Relaxed structures: Pnnm OsP2(101) on Amm2 BaTiO3(100)

1 cell of OsP2(101) on 2 of BaTiO3(100), with [10-1] along [010]; the film is strained by −3.5% and −3.6% in the plane and +0.3% along its normal. The learned potential PET-MAD placed the film on the substrate, for up to three pairs of terminations. DFT then relaxed up to 6 Å on each side of the interface, with the rest of the substrate held and the rest of the film rigid, and the same atoms of each slab alone.

The interface (10 Ba, 30 O, 18 Os, 36 P and 10 Ti atoms), relaxed in r2SCAN+rVV10:
104
Lattice="-4.0028 4.0134 0 -4.024 -4.0134 0 0 0 53.76" pbc="T T F"
O -5.97 -1.949 6.502
O -1.956 -1.949 6.502
Ba -8.022 -0.003 6.549
Ba -4.009 -0.003 6.549
O -3.953 -1.967 8.408
O -5.979 0.068 8.408
O -1.966 0.068 8.408
Ti -6.043 1.973 8.394
O -3.942 2.046 8.408
Ti -2.029 1.973 8.394
O -5.971 -1.951 10.437
O -1.958 -1.951 10.437
Ba -8.021 0.003 10.445
Ba -4.007 0.003 10.445
O -3.937 -1.958 12.407
Ti -2.053 -2.048 12.407
O -5.971 0.081 12.407
O -1.958 0.081 12.407
Ti -2.043 1.965 12.407
O -3.927 2.055 12.407
Ba -4.019 -4.008 14.393
O -5.97 -1.952 14.393
O -1.957 -1.952 14.393
Ba -4.008 0.005 14.393
O -3.937 -1.958 16.378
Ti -2.053 -2.048 16.378
O -5.971 0.081 16.378
O -1.958 0.081 16.378
Ti -2.043 1.965 16.378
O -3.927 2.055 16.378
Ba -4.019 -4.008 18.364
O -5.97 -1.952 18.364
O -1.957 -1.952 18.364
Ba -4.008 0.005 18.364
Ti -2.056 -2.05 20.332
O -3.929 -1.96 20.333
O -5.962 0.089 20.335
O -1.962 0.083 20.358
Ti -2.049 1.967 20.367
O -3.927 2.067 20.371
Ba -3.999 -3.962 22.324
O -2.016 -1.992 22.347
O -5.95 -1.939 22.329
Ba -3.997 -0.01 22.307
O -3.984 1.968 24.144
O -1.848 0.053 24.195
Ti -5.847 2.018 24.301
O -4.04 -1.729 24.439
O -6.154 0.07 24.374
Ti -2.136 2.032 24.355
P -3.973 -1.085 25.979
Os -2.007 0.042 26.236
Os -5.973 -0.068 26.557
P -5.025 2.027 26.715
P -3.994 -3.06 26.921
P -2.929 1.929 27.058
P -1.911 -1.252 28.615
P -4.955 -0.211 28.674
Os -7.017 0.805 29.105
Os -2.951 0.811 29.161
P -5.013 -2.186 29.586
P -3.965 2.825 29.591
P -2.947 -0.238 31.266
P -5.959 0.772 31.272
Os -3.981 -2.22 31.704
Os -3.969 1.794 31.705
P -6 -1.199 32.134
P -0.988 -0.191 32.141
P -2.954 -2.241 33.819
P -3.945 0.762 33.813
Os -4.979 -1.22 34.252
Os -4.967 2.794 34.252
P -6.997 -0.198 34.682
P -1.985 0.809 34.688
P -3.951 -1.241 36.366
P -4.942 1.762 36.361
Os -5.976 -0.22 36.799
Os -1.961 -0.22 36.8
P -3.992 -3.212 37.229
P -2.983 1.809 37.235
P -1.937 -1.251 38.908
P -4.949 -0.241 38.914
Os -6.973 0.78 39.347
Os -2.959 0.78 39.347
P -4.99 -2.212 39.776
P -3.98 2.809 39.783
P -2.934 -0.251 41.455
P -5.946 0.759 41.461
Os -3.968 -2.234 41.894
Os -3.956 1.781 41.894
P -5.987 -1.211 42.324
P -0.975 -0.204 42.33
P -2.928 -2.258 44.003
P -3.933 0.742 43.998
Os -4.94 -1.25 44.406
Os -4.936 2.758 44.41
P -6.973 -0.225 44.854
P -1.954 0.781 44.854
P -3.993 -1.166 46.756
P -5.023 1.81 46.754
Os -6.067 -0.216 46.879
Os -1.962 -0.128 46.877
P -3.996 -3.214 47.389
P -2.973 1.809 47.383

The strained slab of Pnnm OsP2(101) alone (18 Os and 36 P atoms), relaxed in r2SCAN+rVV10:
54
Lattice="-4.0028 4.0134 0 -4.024 -4.0134 0 0 0 34.56" pbc="T T F"
P -3.803 -1.381 6.59
P -4.798 1.627 6.574
Os -5.739 -0.367 7.105
Os -1.804 -0.448 7.101
P -3.815 -3.402 7.369
P -2.779 1.632 7.363
P -1.845 -1.347 9.158
P -4.84 -0.331 9.161
Os -6.883 0.686 9.626
Os -2.857 0.697 9.628
P -4.894 -2.306 10.052
P -3.873 2.714 10.051
P -2.835 -0.343 11.746
P -5.847 0.667 11.752
Os -3.869 -2.325 12.184
Os -3.857 1.689 12.185
P -5.888 -1.303 12.614
P -0.875 -0.296 12.621
P -2.841 -2.346 14.299
P -3.832 0.657 14.293
Os -4.866 -1.325 14.732
Os -4.854 2.689 14.732
P -6.885 -0.303 15.162
P -1.873 0.704 15.168
P -3.839 -1.346 16.846
P -4.83 1.657 16.84
Os -5.864 -0.325 17.279
Os -1.849 -0.325 17.28
P -3.88 -3.317 17.709
P -2.87 1.704 17.715
P -1.825 -1.356 19.388
P -4.836 -0.346 19.394
Os -6.861 0.675 19.827
Os -2.846 0.676 19.827
P -4.877 -2.316 20.256
P -3.868 2.704 20.263
P -2.822 -0.356 21.935
P -5.834 0.654 21.941
Os -3.856 -2.338 22.374
Os -3.844 1.676 22.374
P -5.875 -1.316 22.804
P -0.863 -0.309 22.81
P -2.816 -2.363 24.483
P -3.821 0.637 24.479
Os -4.828 -1.355 24.886
Os -4.824 2.653 24.89
P -6.86 -0.33 25.334
P -1.842 0.676 25.334
P -3.88 -1.271 27.236
P -4.911 1.705 27.234
Os -5.954 -0.321 27.359
Os -1.85 -0.233 27.357
P -3.884 -3.319 27.869
P -2.861 1.704 27.863

The interface (10 Ba, 30 O, 18 Os, 36 P and 10 Ti atoms), relaxed in r2SCAN+rVV10:
104
Lattice="-4.0028 4.0134 0 -4.024 -4.0134 0 0 0 56" pbc="T T F"
O -3.867 -1.916 7.059
O -5.926 0.146 7.061
O -1.912 0.146 7.061
O -3.857 2.097 7.059
Ti -6.071 1.95 7.18
Ti -2.057 1.95 7.18
Ba -8.018 0.006 8.977
Ba -4.005 0.006 8.977
O -5.963 -1.945 9.059
O -5.952 2.068 9.059
O -3.916 -1.949 11.045
O -5.96 0.1 11.046
O -1.947 0.1 11.046
O -3.906 2.064 11.045
Ti -2.073 -2.066 11.062
Ti -2.062 1.947 11.062
Ba -4.019 -4.008 13.027
O -5.97 -1.952 13.027
O -1.957 -1.952 13.027
Ba -4.008 0.005 13.027
O -3.937 -1.958 15.012
Ti -2.053 -2.048 15.012
O -5.971 0.081 15.012
O -1.958 0.081 15.012
Ti -2.043 1.965 15.012
O -3.927 2.055 15.012
Ba -4.019 -4.008 16.998
O -5.97 -1.952 16.998
O -1.957 -1.952 16.998
Ba -4.008 0.005 16.998
O -3.937 -1.958 18.984
Ti -2.053 -2.048 18.984
O -5.971 0.081 18.984
O -1.958 0.081 18.984
Ti -2.043 1.965 18.984
O -3.927 2.055 18.984
O -5.96 2.06 20.947
Ba -4.019 -4.007 20.952
O -5.972 -1.955 20.952
Ba -4.006 0.009 20.952
O -3.95 -1.964 22.965
Ti -2.051 -2.038 22.991
O -5.978 0.064 22.964
O -1.966 0.069 22.97
Ti -2.031 1.986 22.99
O -3.937 2.052 22.97
O -5.958 -1.957 24.892
Ba -4.004 0.023 24.863
Ba -0.015 0 24.861
O -5.956 2.048 24.88
P -2.736 -2.264 27.726
P -5.782 -1.303 27.716
Os -3.783 -0.361 28.273
Os -7.684 -0.253 28.269
P -1.755 0.686 28.515
P -4.716 1.739 28.52
P -3.82 -1.239 30.34
P -6.812 -0.221 30.339
Os -4.83 0.808 30.799
Os -0.83 0.796 30.799
P -1.841 -1.193 31.219
P -2.84 1.814 31.218
P -3.816 -3.238 32.92
P -4.807 -0.235 32.914
Os -5.829 1.796 33.353
Os -1.817 1.796 33.353
P -2.847 -0.188 33.789
P -3.836 2.818 33.783
P -4.813 -2.238 35.467
P -5.804 0.765 35.462
Os -2.823 -1.217 35.901
Os -2.814 2.796 35.9
P -0.83 -0.196 36.33
P -3.845 0.812 36.336
P -2.799 -2.248 38.009
P -5.811 -1.238 38.015
Os -3.821 -0.217 38.448
Os -3.812 3.796 38.448
P -1.828 0.805 38.877
P -4.842 1.812 38.884
P -3.796 -1.248 40.556
P -6.808 -0.238 40.562
Os -4.818 0.783 40.995
Os -0.806 0.783 40.995
P -1.837 -1.201 41.431
P -2.825 1.805 41.425
P -3.803 -3.251 43.11
P -4.794 -0.248 43.104
Os -5.816 1.783 43.543
Os -1.804 1.783 43.542
P -2.834 -0.201 43.978
P -3.823 2.805 43.972
P -5.793 0.745 45.647
P -4.788 -2.256 45.651
Os -2.793 -1.253 46.058
Os -2.776 2.767 46.055
P -0.805 -0.222 46.503
P -3.814 0.784 46.502
P -2.88 -2.201 48.402
P -5.852 -1.163 48.404
Os -3.822 -0.125 48.525
Os -3.902 3.8 48.527
P -1.832 0.802 49.038
P -4.832 1.812 49.031
